Relaxed point defects in AlInTe2 (P63mc)

Each is one defect in a periodic cell, named by the atoms that it adds and removes. Nearby atoms may have rearranged, and its site needn't be the most stable one. Unless it was free, the lattice is the bulk crystal's, which may come from another functional.

Te in place of one In atom (Al14In13Te29, charge +2, atomic moments summing to 0.6 μB), relaxed in r2SCAN+rVV10:
56
Lattice="8.3781 7.2557 0 -2.0945 10.8835 0 0 0 17.5113" pbc="T T T"
Te 2.082 6.049 1.542
Te 2.099 13.309 1.545
Te 4.172 9.67 1.576
Te 6.263 13.302 1.578
Te -0.006 2.409 1.728
Te 6.276 6.066 1.761
Te -0.032 9.687 1.76
Al 2.14 3.662 2.777
Al -0.016 7.187 2.802
Al 4.096 7.285 2.813
Al 2.128 10.93 2.798
Al 6.216 10.91 2.806
Al 4.164 14.463 2.816
Al 8.352 7.275 2.883
In 2.219 3.665 5.428
In -0.028 7.112 5.452
In 4.02 7.33 5.467
In 6.164 10.949 5.462
In 2.197 10.958 5.451
In 4.148 14.406 5.476
Te 8.329 7.27 5.748
Te 0.192 9.566 6.936
Te 0.017 2.659 6.969
Te 2.052 6.008 7.034
Te 6.062 5.979 6.986
Te 4.188 9.674 7.026
Te 2.077 13.293 7.04
Te 6.253 13.321 7.022
Te 0.012 4.824 10.448
Te 4.221 4.845 10.435
Te 2.102 8.465 10.438
Te 6.302 8.462 10.435
Te 0.012 12.088 10.444
Te 4.205 12.088 10.439
Te 6.306 15.723 10.428
Al 2.129 3.623 11.636
Al 0.018 7.254 11.641
Al 4.216 7.262 11.642
Al 2.118 10.884 11.646
Al 4.229 14.507 11.64
Al -2.075 10.878 11.652
Al 6.298 10.87 11.65
In 2.137 3.633 14.302
In 0.013 7.25 14.304
In 4.212 7.261 14.301
In -2.08 10.878 14.306
In 2.113 10.882 14.298
In 6.301 10.87 14.303
In 4.221 14.512 14.297
Te 0.018 4.82 15.745
Te 0.01 12.093 15.748
Te 4.202 12.09 15.745
Te 4.223 4.845 15.757
Te 2.099 8.464 15.752
Te 6.299 8.458 15.766
Te 6.299 15.721 15.767

Al in place of one Te atom (Al15In14Te27, charge +1), relaxed in r2SCAN+rVV10:
56
Lattice="8.3781 7.2557 0 -2.0945 10.8835 0 0 0 17.5113" pbc="T T T"
Te 0.117 2.464 1.504
Te 2.211 6.057 1.648
Te 0.207 9.687 1.637
Te 2.264 13.305 1.602
Te 6.425 6.063 1.653
Te 6.441 13.243 1.811
Te 4.432 9.679 1.855
Al 2.217 3.594 2.803
Al -1.92 10.962 2.76
Al 4.311 14.545 2.813
Al 4.299 7.195 2.879
Al 0.15 7.299 2.887
Al 2.268 10.924 2.853
Al 6.583 10.821 3.072
In 0.411 0.562 5.37
In 1.849 3.192 5.419
In 4.106 6.974 5.524
In 0.044 7.321 5.539
In 2.203 11.003 5.517
In 4.258 14.401 5.475
In 6.986 10.638 5.794
Te 6.658 6.383 6.848
Te 1.958 5.672 6.883
Te 0.055 9.802 6.935
Te 6.343 13.254 6.977
Te 2.11 13.421 6.997
Te 3.624 9.212 7.252
Al 6.166 8.89 7.64
Te 4.153 4.886 10.348
Te -0.031 12.154 10.336
Te -0.039 4.88 10.356
Te 6.252 8.559 10.449
Te 4.145 12.141 10.355
Te 6.237 15.745 10.355
Te 1.976 8.484 10.477
Al 2.063 3.676 11.582
Al -0.097 7.261 11.645
Al 4.085 7.256 11.594
Al -2.039 10.881 11.571
Al 2.061 10.944 11.589
Al 6.255 11.041 11.62
Al 4.149 14.561 11.589
In 2.071 3.68 14.241
In 4.19 7.289 14.243
In 8.365 7.291 14.235
In 2.091 10.941 14.235
In 4.175 14.546 14.249
In -0.05 7.27 14.286
In 6.282 10.942 14.273
Te -0.01 4.871 15.745
Te 4.165 4.876 15.697
Te 2.079 8.507 15.664
Te 6.268 8.503 15.683
Te -0.017 12.133 15.681
Te 4.175 12.131 15.715
Te 6.246 15.774 15.722

Al in place of one Te atom (Al15In14Te27, charge +3), relaxed in r2SCAN+rVV10:
56
Lattice="8.3781 7.2557 0 -2.0945 10.8835 0 0 0 17.5113" pbc="T T T"
Te -0.019 2.412 1.521
Te 2.074 6.048 1.61
Te 2.136 13.275 1.648
Te 6.3 6.005 1.666
Te 0.026 9.648 1.678
Te 6.316 13.211 1.741
Te 4.252 9.639 1.791
Al 0.006 0.048 2.726
Al 2.056 3.592 2.684
Al 4.169 7.168 2.848
Al 2.115 10.868 2.847
Al 4.221 14.481 2.842
Al 0 7.236 2.892
Al 6.377 10.804 2.975
In 2.181 3.746 5.365
In 8.367 7.295 5.417
In 4.077 7.062 5.5
In 1.927 10.995 5.503
In 4.247 14.193 5.504
In -0.071 7.27 5.558
In 6.681 10.583 5.673
Te 4.102 9.542 6.936
Te 6.335 6.07 7.038
Te -0.1 9.758 7.028
Te 1.998 13.382 7.042
Te 1.973 5.951 7.065
Te 6.331 13.122 7.063
Al 6.528 8.686 7.749
Te 2.111 8.533 10.347
Te 0.054 4.893 10.371
Te 4.227 4.886 10.378
Te 0.05 12.154 10.354
Te 4.213 12.169 10.363
Te 6.327 15.749 10.38
Te 6.377 8.566 10.486
Al 2.141 3.67 11.603
Al 0.057 7.306 11.601
Al 4.14 7.275 11.576
Al -1.918 10.869 11.62
Al 2.149 10.941 11.589
Al 6.326 11.089 11.623
Al 4.234 14.574 11.618
In 4.238 7.322 14.25
In 2.145 10.939 14.247
In 2.141 3.678 14.255
In 0.058 7.31 14.261
In -2.03 10.93 14.28
In 6.332 10.954 14.283
In 4.242 14.566 14.271
Te 0.051 4.896 15.714
Te 4.225 4.903 15.695
Te 2.143 8.529 15.71
Te 6.324 8.516 15.686
Te 0.057 12.148 15.714
Te 4.221 12.146 15.719
Te 6.334 15.766 15.723

Al in place of one Te atom (Al15In14Te27, charge -3), loosely relaxed in r2SCAN+rVV10:
56
Lattice="8.3781 7.2557 0 -2.0945 10.8835 0 0 0 17.5113" pbc="T T T"
Te 6.302 6.065 1.74
Te -0.011 2.416 1.821
Te 2.092 5.988 1.816
Te -0.034 9.683 1.788
Te 4.219 9.691 1.773
Te 2.047 13.299 1.751
Te 6.287 13.252 1.79
Al 4.186 7.257 2.944
Al 2.088 10.875 2.945
Al 4.161 14.51 2.893
Al -0.012 7.252 2.957
Al 2.051 3.571 3.2
Al 8.344 7.277 3.165
Al 6.299 10.848 3.194
In 4.155 14.516 5.525
In -0.007 7.222 5.594
In 4.204 7.293 5.591
In 2.065 10.886 5.595
In -0.049 0.409 5.853
In 1.736 3.363 5.905
In 6.623 10.668 5.899
Te 2.131 6.034 6.969
Te 6.256 6 7.001
Te -0.021 9.641 6.979
Te 4.153 9.7 7.034
Te 2.14 13.293 7.024
Te 6.24 13.344 6.987
Al -0.025 2.384 7.681
Te 6.331 8.519 10.13
Te 0.023 4.853 10.19
Te -0.019 12.142 10.154
Te 4.206 4.877 10.316
Te 2.069 8.472 10.284
Te 4.214 12.102 10.309
Te 6.287 15.736 10.324
Al 0.009 0.064 11.406
Al 2.107 3.644 11.426
Al 6.343 10.887 11.418
Al 0.027 7.241 11.506
Al 4.202 7.355 11.485
Al 2.086 10.905 11.473
Al 4.194 14.527 11.488
In 0.011 0.022 14.075
In 2.103 3.617 14.096
In 4.14 7.236 14.146
In 2.138 10.817 14.142
In 6.328 10.854 14.088
In 4.193 14.504 14.138
In 0.061 7.252 14.171
Te 0.013 4.806 15.618
Te 4.179 4.804 15.623
Te 6.283 8.446 15.585
Te 0.014 12.075 15.577
Te 4.234 12.074 15.589
Te 6.288 15.742 15.575
Te 2.105 8.453 15.733

Al in place of one Te atom (Al15In14Te27, charge +2, atomic moments summing to 0.5 μB), relaxed in r2SCAN+rVV10:
56
Lattice="8.3781 7.2557 0 -2.0945 10.8835 0 0 0 17.5113" pbc="T T T"
Te -0.01 2.419 1.52
Te 2.098 6.012 1.644
Te 2.148 13.272 1.632
Te 6.343 6.017 1.673
Te 0.066 9.644 1.657
Te 4.28 9.632 1.808
Te 6.331 13.195 1.774
Al 2.077 3.56 2.76
Al -2.033 10.933 2.77
Al 2.139 10.874 2.848
Al 4.223 14.49 2.827
Al 0.028 7.241 2.891
Al 4.195 7.152 2.856
Al 6.402 10.781 3.019
In 0.304 0.519 5.418
In 1.861 3.276 5.441
In 4.077 6.964 5.499
In -0.035 7.273 5.549
In 2.02 11 5.506
In 4.214 14.297 5.489
In 6.609 10.641 5.753
Te 1.938 5.741 6.937
Te 6.55 6.261 6.87
Te 3.955 9.409 7.001
Te -0.018 9.751 6.987
Te 6.289 13.209 7.047
Te 2.047 13.385 7.033
Al 6.443 8.776 7.758
Te 4.222 4.891 10.348
Te 0.035 4.891 10.368
Te 2.089 8.524 10.362
Te 0.036 12.16 10.356
Te 4.205 12.163 10.37
Te 6.307 15.756 10.373
Te 6.338 8.563 10.508
Al 2.138 3.684 11.592
Al 0.03 7.303 11.599
Al 4.121 7.262 11.581
Al -1.943 10.876 11.611
Al 2.134 10.939 11.59
Al 6.317 11.083 11.636
Al 4.214 14.578 11.609
In 2.131 3.686 14.248
In 4.22 7.311 14.242
In 2.136 10.939 14.247
In 0.049 0.044 14.268
In 0.043 7.304 14.255
In 6.326 10.962 14.289
In 4.23 14.565 14.266
Te 0.045 4.9 15.723
Te 4.216 4.9 15.702
Te 2.129 8.523 15.703
Te 6.309 8.515 15.675
Te 0.039 12.149 15.702
Te 4.21 12.149 15.724
Te 6.324 15.766 15.717

Al in place of one Te atom (Al15In14Te27, charge -2, atomic moments summing to 0.5 μB), relaxed in r2SCAN+rVV10:
56
Lattice="8.3781 7.2557 0 -2.0945 10.8835 0 0 0 17.5113" pbc="T T T"
Te -0.04 2.441 1.689
Te 6.275 6.07 1.709
Te -0.023 9.686 1.727
Te 4.188 9.669 1.733
Te 2.069 13.302 1.708
Te 2.066 6.001 1.763
Te 6.27 13.264 1.757
Al 4.15 7.246 2.928
Al -0.033 7.263 2.933
Al 2.082 10.886 2.918
Al 4.162 14.528 2.893
Al 2.034 3.565 3.047
Al 8.349 7.309 2.995
Al 6.262 10.844 3.11
In 4.207 14.569 5.531
In 0.049 0.482 5.646
In -0.027 7.242 5.578
In 4.141 7.192 5.581
In 2.087 10.893 5.57
In 1.809 3.227 5.722
In 6.53 10.576 5.804
Te 2.041 5.895 6.94
Te 6.251 13.26 6.947
Te 6.361 6.126 6.955
Te 4.103 9.615 7.015
Te -0.045 9.694 6.964
Te 2.164 13.327 6.998
Al -0.034 2.466 7.631
Te 0.012 4.871 10.285
Te 4.214 4.869 10.338
Te 2.085 8.466 10.347
Te 6.294 8.503 10.274
Te 0.008 12.123 10.258
Te 4.21 12.102 10.349
Te 6.295 15.732 10.345
Al 0.018 0.039 11.479
Al 2.113 3.647 11.481
Al 4.199 7.299 11.543
Al 2.108 10.896 11.537
Al 6.331 10.899 11.503
Al 4.209 14.527 11.532
Al 0.019 7.26 11.564
In 2.117 3.628 14.146
In -2.071 10.891 14.144
In 4.186 7.248 14.198
In 0.04 7.272 14.219
In 2.144 10.85 14.198
In 6.322 10.882 14.163
In 4.213 14.514 14.187
Te 6.3 8.461 15.634
Te 0.02 12.092 15.623
Te 0.025 4.828 15.65
Te 4.194 4.818 15.656
Te 2.121 8.46 15.727
Te 4.227 12.094 15.653
Te 6.292 15.741 15.655

In in place of one Te atom (Al14In15Te27, charge +1), relaxed in r2SCAN+rVV10:
56
Lattice="8.3781 7.2557 0 -2.0945 10.8835 0 0 0 17.5113" pbc="T T T"
Te 0.003 2.385 1.342
Te 6.284 6.015 1.632
Te 2.068 6.05 1.628
Te 6.298 13.293 1.642
Te 4.191 9.6 1.656
Te 0.045 9.669 1.657
Te 2.133 13.276 1.679
Al 0.004 0.062 2.701
Al 2.009 3.572 2.67
Al 6.358 10.805 2.69
Al 4.175 7.18 2.863
Al -0.014 7.261 2.861
Al 2.135 10.857 2.882
Al 4.216 14.503 2.859
In 1.733 3.449 5.321
In 6.62 10.604 5.35
In 0.007 0.4 5.351
In 4.148 7.087 5.525
In -0.082 7.326 5.523
In 2.193 10.9 5.544
In 4.243 14.523 5.524
Te 1.947 5.871 6.913
Te 6.456 6.169 6.919
Te 4.357 9.58 6.894
Te -0.085 9.853 6.906
Te 6.319 13.085 6.902
Te 1.925 13.42 6.853
In -0.059 2.51 8.196
Te 4.172 4.858 10.412
Te 2.063 8.486 10.392
Te 4.174 12.134 10.417
Te 6.247 15.749 10.427
Te 6.233 8.49 10.548
Te -0.01 12.113 10.511
Te -0.022 4.9 10.569
Al 2.14 10.876 11.646
Al 2.124 3.668 11.696
Al 4.099 7.243 11.668
Al 8.361 7.246 11.694
Al -0.021 7.371 11.685
Al 6.228 10.94 11.712
Al 4.169 14.541 11.659
In 2.112 3.646 14.339
In -0.003 7.316 14.338
In 4.142 7.251 14.323
In 8.371 7.251 14.339
In 2.114 10.881 14.304
In 4.177 14.532 14.322
In 6.256 10.921 14.353
Te -0.003 4.876 15.747
Te 6.246 8.469 15.738
Te 0.011 12.089 15.745
Te 4.183 4.852 15.804
Te 2.085 8.493 15.803
Te 4.155 12.122 15.795
Te 6.259 15.729 15.802

In in place of one Te atom (Al14In15Te27, charge +3), relaxed in r2SCAN+rVV10:
56
Lattice="8.3781 7.2557 0 -2.0945 10.8835 0 0 0 17.5113" pbc="T T T"
Te -0.004 2.412 1.545
Te 6.282 6.025 1.692
Te 2.081 6.062 1.678
Te 4.188 9.647 1.713
Te 0.042 9.677 1.691
Te 2.125 13.305 1.733
Te 6.283 13.306 1.706
Al 0.004 0.037 2.752
Al 2.04 3.611 2.754
Al 6.319 10.853 2.785
Al 4.179 7.223 2.903
Al -0.01 7.269 2.9
Al 2.113 10.884 2.924
Al 4.205 14.52 2.932
In 2.204 3.72 5.429
In -2.06 10.712 5.423
In 6.176 10.914 5.473
In 4.188 7.173 5.567
In -0.026 7.275 5.564
In 2.136 10.908 5.588
In 4.223 14.522 5.608
Te 2.034 13.355 7.046
Te 2.025 5.989 7.063
Te 6.368 6.125 7.078
Te 4.251 9.594 7.06
Te -0.01 9.751 7.059
Te 6.324 13.236 7.083
In -0.336 2.51 8.04
Te 2.072 8.479 10.324
Te 4.183 12.116 10.348
Te -0.034 4.781 10.426
Te 4.173 4.837 10.36
Te -0.063 12.132 10.355
Te 6.249 15.74 10.363
Te 6.321 8.519 10.452
Al 4.133 7.239 11.55
Al -0.021 7.309 11.547
Al 2.106 10.897 11.533
Al 2.12 3.629 11.626
Al -2.063 10.861 11.643
Al 4.179 14.519 11.602
Al 6.217 10.933 11.678
In -0.01 7.229 14.214
In 4.22 7.274 14.219
In 2.068 10.914 14.204
In 2.1 3.624 14.281
In -2.079 10.88 14.296
In 6.263 10.899 14.326
In 4.192 14.514 14.257
Te 2.084 8.474 15.616
Te 0.001 4.854 15.712
Te 4.188 4.867 15.687
Te 6.275 8.456 15.716
Te 0.009 12.094 15.726
Te 4.131 12.1 15.717
Te 6.293 15.702 15.704

In in place of one Te atom (Al14In15Te27, charge -1), relaxed in r2SCAN+rVV10:
56
Lattice="8.3781 7.2557 0 -2.0945 10.8835 0 0 0 17.5113" pbc="T T T"
Te -0.092 2.479 1.536
Te 2.106 13.32 1.646
Te 2.04 6.038 1.684
Te 6.242 6.104 1.653
Te -0.01 9.689 1.675
Te 4.145 9.652 1.696
Te 6.249 13.309 1.709
Al 2.016 3.574 2.822
Al 8.348 7.355 2.81
Al 4.114 7.236 2.905
Al -0.05 7.274 2.899
Al 2.074 10.915 2.881
Al 4.167 14.584 2.862
Al 6.22 10.867 2.989
In 0.248 0.538 5.425
In 1.887 3.078 5.444
In 2.141 10.924 5.543
In 4.27 14.699 5.511
In 4.089 7.1 5.576
In -0.052 7.229 5.556
In 6.457 10.58 5.672
Te 1.917 5.654 6.873
Te 6.502 6.35 6.889
Te -0.021 9.722 6.921
Te 6.208 13.235 6.921
Te 2.179 13.411 6.929
Te 4.07 9.542 6.993
In -0.106 2.597 7.833
Te 4.203 4.858 10.391
Te 2.074 8.46 10.404
Te 6.257 8.479 10.445
Te 0.032 12.093 10.402
Te 4.194 12.099 10.404
Te 6.28 15.731 10.405
Te -0.004 4.883 10.461
Al 2.124 3.636 11.597
Al 4.15 7.257 11.638
Al -2.079 10.895 11.598
Al 2.128 10.872 11.637
Al 6.281 10.906 11.633
Al 4.198 14.518 11.613
Al -0.002 7.305 11.662
In 2.117 3.624 14.252
In 4.169 7.248 14.29
In 0.019 7.292 14.309
In -2.08 10.883 14.254
In 2.132 10.854 14.295
In 6.291 10.893 14.281
In 4.205 14.507 14.272
Te 0.018 4.845 15.713
Te 4.191 4.824 15.736
Te 6.282 8.46 15.709
Te 0.01 12.088 15.715
Te 6.272 15.737 15.748
Te 2.105 8.46 15.801
Te 4.202 12.099 15.753

In in place of one Te atom (Al14In15Te27, charge -3), loosely relaxed in r2SCAN+rVV10:
56
Lattice="8.3781 7.2557 0 -2.0945 10.8835 0 0 0 17.5113" pbc="T T T"
In -0.022 2.442 0.852
Te 2.102 6.034 1.789
Te 6.24 6.037 1.787
Te -0.029 9.676 1.788
Te 4.182 9.712 1.758
Te 2.112 13.295 1.767
Te 6.257 13.338 1.81
Al -0.059 0.425 2.664
Al 1.751 3.399 2.666
Al 6.602 10.696 2.672
Al 0 7.268 2.897
Al 4.158 7.292 2.901
Al 2.073 10.882 2.897
Al 4.15 14.526 2.949
In 2.041 3.587 5.37
In 8.333 7.327 5.36
In 6.3 10.851 5.374
In -0.023 7.267 5.546
In 4.171 7.271 5.56
In 2.081 10.891 5.557
In 4.151 14.516 5.594
Te -0.012 2.431 6.995
Te 2.082 6.003 6.97
Te 6.31 6.085 7.002
Te -0.069 9.711 6.967
Te 4.21 9.709 7.007
Te 2.036 13.317 7.026
Te 6.277 13.259 6.984
Te 2.1 8.462 10.285
Te 0.006 4.822 10.41
Te 4.176 4.805 10.427
Te 6.286 8.462 10.432
Te 0.002 12.082 10.438
Te 4.224 12.085 10.431
Te 6.261 15.737 10.417
Al 0.032 7.28 11.578
Al 4.152 7.254 11.594
Al 2.129 10.834 11.601
Al 4.196 14.502 11.634
Al 0.006 0.006 11.663
Al 2.085 3.615 11.66
Al 6.322 10.87 11.667
In 0.014 7.206 14.233
In 4.196 7.317 14.247
In 0.009 0.013 14.33
In 2.082 3.628 14.328
In 2.082 10.865 14.262
In 6.33 10.868 14.338
In 4.197 14.505 14.286
Te 4.194 4.87 15.716
Te 2.066 8.444 15.732
Te 4.189 12.077 15.739
Te 6.299 15.703 15.73
Te 0.007 4.852 15.841
Te 6.28 8.452 15.827
Te 0.017 12.093 15.809

In in place of one Te atom (Al14In15Te27, charge +2, atomic moments summing to 0.5 μB), relaxed in r2SCAN+rVV10:
56
Lattice="8.3781 7.2557 0 -2.0945 10.8835 0 0 0 17.5113" pbc="T T T"
Te -0.01 2.392 1.41
Te 2.066 6.045 1.638
Te 6.286 6.015 1.667
Te 4.192 9.618 1.695
Te 0.044 9.667 1.664
Te 2.122 13.275 1.683
Te 6.292 13.278 1.68
Al 0.01 0.053 2.707
Al 2.016 3.575 2.676
Al 6.349 10.81 2.741
Al 4.165 7.187 2.874
Al -0.015 7.261 2.873
Al 2.119 10.865 2.901
Al 4.2 14.494 2.877
In 0.024 0.209 5.391
In 1.906 3.525 5.359
In 6.471 10.683 5.439
In 4.154 7.106 5.534
In -0.075 7.299 5.535
In 4.229 14.506 5.541
In 2.174 10.892 5.563
Te 1.966 13.387 6.932
Te 1.966 5.902 6.956
Te 6.419 6.136 6.957
Te 4.302 9.562 6.963
Te -0.057 9.807 6.965
Te 6.307 13.136 6.968
In -0.006 2.461 8.15
Te 4.174 4.855 10.392
Te 2.072 8.491 10.355
Te 4.178 12.135 10.389
Te 6.247 15.755 10.407
Te -0.021 4.858 10.501
Te 6.275 8.509 10.487
Te -0.034 12.131 10.483
Al 4.122 7.251 11.611
Al -0.016 7.356 11.625
Al 2.144 10.881 11.606
Al 4.174 14.539 11.642
Al 2.124 3.677 11.684
Al 8.364 7.246 11.69
Al 6.229 10.938 11.685
In 2.098 3.662 14.331
In -0.012 7.293 14.285
In 4.172 7.277 14.272
In 8.368 7.269 14.337
In 2.089 10.908 14.269
In 6.253 10.922 14.331
In 4.174 14.539 14.302
Te -0.022 4.885 15.74
Te 2.081 8.496 15.728
Te 6.245 8.484 15.739
Te 0.006 12.108 15.742
Te 4.181 4.881 15.765
Te 4.143 12.123 15.764
Te 6.267 15.729 15.767

In in place of one Te atom (Al14In15Te27, charge -2, atomic moments summing to 0.3 μB), loosely relaxed in r2SCAN+rVV10:
56
Lattice="8.3781 7.2557 0 -2.0945 10.8835 0 0 0 17.5113" pbc="T T T"
Te -0.085 2.467 1.546
Te 6.239 6.096 1.644
Te 2.096 13.312 1.64
Te 2.046 6.035 1.71
Te -0.019 9.69 1.686
Te 4.145 9.663 1.656
Te 6.255 13.311 1.699
Al 8.331 7.345 2.842
Al 2.016 3.564 2.857
Al -0.051 7.272 2.91
Al 4.133 7.263 2.905
Al 2.081 10.905 2.872
Al 4.162 14.573 2.851
Al 6.217 10.859 2.986
In 0.124 0.564 5.46
In 1.876 3.059 5.482
In 2.126 10.886 5.536
In 4.259 14.639 5.499
In 4.106 7.131 5.578
In -0.048 7.22 5.564
In 6.458 10.465 5.657
Te 1.967 5.673 6.845
Te 6.464 6.255 6.893
Te -0.064 9.726 6.897
Te 6.222 13.163 6.878
Te 2.186 13.36 6.93
Te 4.06 9.556 7.03
In -0.033 2.696 7.85
Te 4.209 4.888 10.407
Te 2.054 8.498 10.417
Te 6.307 8.51 10.401
Te 0.02 12.124 10.416
Te 4.202 12.117 10.423
Te 6.284 15.744 10.42
Te 0.004 4.916 10.472
Al 0.022 0.04 11.587
Al 2.137 3.685 11.599
Al 4.166 7.335 11.609
Al 2.126 10.92 11.637
Al 6.292 10.929 11.619
Al 4.194 14.551 11.61
Al 0.003 7.339 11.671
In 2.128 3.616 14.249
In -2.079 10.876 14.244
In 4.154 7.227 14.262
In 0.029 7.283 14.311
In 2.132 10.842 14.294
In 6.288 10.868 14.264
In 4.199 14.501 14.266
Te 0.014 4.825 15.71
Te 4.192 4.814 15.749
Te 6.271 8.436 15.702
Te 0.009 12.076 15.72
Te 4.209 12.092 15.749
Te 6.271 15.728 15.747
Te 2.114 8.448 15.811

In in place of one Al atom (Al13In15Te28, charge -2), relaxed in r2SCAN+rVV10:
56
Lattice="8.3781 7.2557 0 -2.0945 10.8835 0 0 0 17.5113" pbc="T T T"
Te 6.114 5.959 1.544
Te 0.156 9.547 1.529
Te -0.005 2.362 1.683
Te 2.138 5.982 1.725
Te 1.984 13.203 1.727
Te 6.242 13.282 1.736
Te 4.24 9.677 1.795
Al 0.011 7.231 2.83
Al 4.079 14.506 2.82
Al 1.962 3.553 2.873
Al 4.214 7.203 2.887
Al 2.034 10.791 2.893
Al 6.416 10.836 2.868
In 6.27 16.655 3.504
In 2.032 3.692 5.545
In -0.075 7.391 5.485
In 6.328 10.945 5.531
In 4.174 14.638 5.473
In 0.01 0.321 5.621
In 4.227 7.279 5.55
In 2.015 10.908 5.555
Te 2.072 6.145 6.966
Te 4.197 9.746 6.957
Te 2.077 13.369 6.971
Te 6.24 13.387 6.953
Te 6.29 6.103 7.07
Te -0.016 9.728 7.102
Te -0.007 2.631 7.224
Te 0.003 4.892 10.392
Te 4.191 4.854 10.354
Te 2.115 8.491 10.371
Te 6.297 8.499 10.371
Te 0.019 12.114 10.372
Te 4.198 12.12 10.368
Te 6.295 15.747 10.388
Al 0.022 0.031 11.582
Al 2.107 3.651 11.577
Al 0.03 7.301 11.604
Al 4.216 7.269 11.572
Al 2.12 10.902 11.589
Al 6.299 10.915 11.586
Al 4.196 14.537 11.575
In 0.021 0.05 14.241
In 2.094 3.656 14.232
In 4.224 7.291 14.224
In 2.104 10.916 14.247
In 6.306 10.928 14.245
In 4.196 14.555 14.228
In 0.028 7.295 14.254
Te 0.01 4.88 15.714
Te 4.181 4.865 15.683
Te 2.131 8.491 15.703
Te 6.294 8.505 15.706
Te 0.007 12.129 15.714
Te 4.196 12.135 15.697
Te 6.288 15.76 15.694

In in place of one Al atom (Al31In33Te64, charge -1, atomic moments summing to 0.3 μB), relaxed in r2SCAN+rVV10:
128
Lattice="16.7562 0 0 8.3781 14.5113 0 0 0 17.5113" pbc="T T T"
Te 16.722 2.458 1.586
Te 6.255 6.007 1.649
Te 10.549 13.209 1.556
Te 22.886 13.22 1.564
Te 4.14 2.382 1.683
Te 8.348 2.389 1.653
Te 12.53 2.394 1.682
Te 10.427 6.028 1.658
Te 14.63 6.022 1.659
Te 18.814 6.013 1.66
Te 12.546 9.618 1.652
Te 16.709 9.643 1.659
Te 20.889 9.612 1.656
Te 8.328 9.658 1.676
Te 14.638 13.274 1.658
Te 18.802 13.279 1.655
Al 14.658 3.598 2.845
Al 18.777 3.592 2.848
Al 10.457 10.856 2.834
Al 14.618 10.854 2.85
Al 18.805 10.853 2.846
Al 22.954 10.865 2.831
Al 12.529 14.444 2.842
Al 20.903 14.461 2.844
Al 6.247 3.589 2.856
Al 10.431 3.609 2.856
Al 8.332 7.231 2.856
Al 12.533 7.217 2.856
Al 16.722 7.224 2.854
Al 20.907 7.204 2.853
Al 16.718 14.481 2.856
In 8.339 14.422 2.971
In 6.253 3.61 5.507
In 10.438 3.612 5.508
In 14.641 3.622 5.505
In 18.803 3.604 5.507
In 8.343 7.232 5.507
In 16.726 7.235 5.509
In 20.915 7.247 5.505
In 12.529 7.251 5.508
In 10.425 10.885 5.493
In 14.629 10.862 5.505
In 18.815 10.868 5.502
In 22.993 10.874 5.49
In 12.523 14.465 5.501
In 16.719 14.501 5.507
In 20.912 14.483 5.502
In 16.712 0.018 5.748
Te 4.152 2.384 6.949
Te 8.346 2.407 6.98
Te 12.539 2.399 6.954
Te 6.246 6.031 6.974
Te 10.44 6.03 6.971
Te 14.619 6.045 6.976
Te 18.829 6.029 6.965
Te 8.332 9.658 6.952
Te 12.519 9.675 6.968
Te 16.725 9.655 6.969
Te 20.91 9.664 6.975
Te 22.954 13.25 7.036
Te 10.473 13.258 7.047
Te 14.631 13.282 6.969
Te 18.809 13.289 6.971
Te 16.717 2.485 7.076
Te 2.094 1.201 10.419
Te 6.281 1.21 10.417
Te 10.472 1.201 10.416
Te 14.658 1.21 10.42
Te 4.187 4.839 10.415
Te 8.378 4.826 10.417
Te 12.565 4.839 10.415
Te 16.756 4.831 10.422
Te 6.282 8.456 10.415
Te 10.469 8.467 10.417
Te 14.66 8.452 10.412
Te 18.85 8.465 10.414
Te 8.376 12.095 10.417
Te 12.575 12.078 10.425
Te 16.755 12.1 10.411
Te 20.94 12.078 10.424
Al -0.002 -0.001 11.621
Al 8.376 -0.001 11.621
Al 2.102 3.623 11.625
Al 6.28 3.625 11.622
Al 10.481 3.621 11.623
Al 14.658 3.627 11.622
Al 8.383 7.25 11.623
Al 12.565 7.255 11.62
Al 16.763 7.256 11.625
Al 20.943 7.254 11.621
Al 6.291 10.876 11.624
Al 10.47 10.882 11.623
Al 14.68 10.87 11.623
Al 18.839 10.877 11.621
Al 12.574 14.505 11.625
Al 20.949 14.504 11.624
In 0.002 0 14.276
In 4.189 0.005 14.277
In 8.379 0.001 14.276
In 12.566 0.006 14.276
In 6.284 3.626 14.276
In 10.471 3.632 14.276
In 14.664 3.627 14.276
In 18.849 3.634 14.276
In 4.19 7.253 14.276
In 8.378 7.263 14.276
In 12.568 7.256 14.276
In 16.753 7.272 14.273
In 10.474 10.882 14.276
In 14.665 10.885 14.272
In 18.844 10.876 14.271
In 23.038 10.887 14.276
Te 2.091 1.215 15.738
Te 6.285 1.21 15.737
Te 10.47 1.215 15.74
Te 14.665 1.209 15.734
Te 4.191 4.835 15.736
Te 8.374 4.844 15.739
Te 12.569 4.837 15.733
Te 16.751 4.853 15.731
Te 6.28 8.469 15.738
Te 10.475 8.466 15.737
Te 14.654 8.472 15.741
Te 18.854 8.462 15.735
Te 8.379 12.094 15.733
Te 12.57 12.094 15.732
Te 16.758 12.093 15.731
Te 20.932 12.093 15.727
